Relaxed point defects in Pd8Ag2As (P4/mmm)

Each is one defect in a periodic cell, named by the atoms that it adds and removes. Nearby atoms may have rearranged, and its site needn't be the most stable one. Unless it was free, the lattice is the bulk crystal's, which may come from another functional.

One interstitial C atom (Ag4As2CPd16), relaxed in r2SCAN with the lattice free:
23
Lattice="-4.0199 -4.0199 0 -8.0397 0 0 20.0993 0 -10.9778" pbc="T T T"
Pd 6.062 -3.981 -9.559
Pd 10.095 -3.981 -9.559
Pd 8.079 -1.965 -9.559
Pd 12.099 -1.978 -9.559
Pd 8.079 -3.981 -7.567
Ag 6.069 -1.971 -7.551
Ag 10.089 -1.971 -7.551
Pd 4.059 -3.981 -7.529
C 0.039 -3.981 -5.532
Pd 2.071 -3.981 -5.532
Pd 6.047 -3.981 -5.532
Pd 4.059 -1.993 -5.532
Pd 8.079 -1.949 -5.532
Pd -3.981 -3.981 -3.536
Pd 0.039 -3.981 -3.497
Ag -1.971 -1.971 -3.514
Ag 2.049 -1.971 -3.514
Pd -5.984 -3.981 -1.505
Pd -1.978 -3.981 -1.505
Pd -3.981 -1.978 -1.505
Pd 0.039 -1.965 -1.505
As -8.001 -3.981 -0.061
As -3.981 -3.981 -0.026
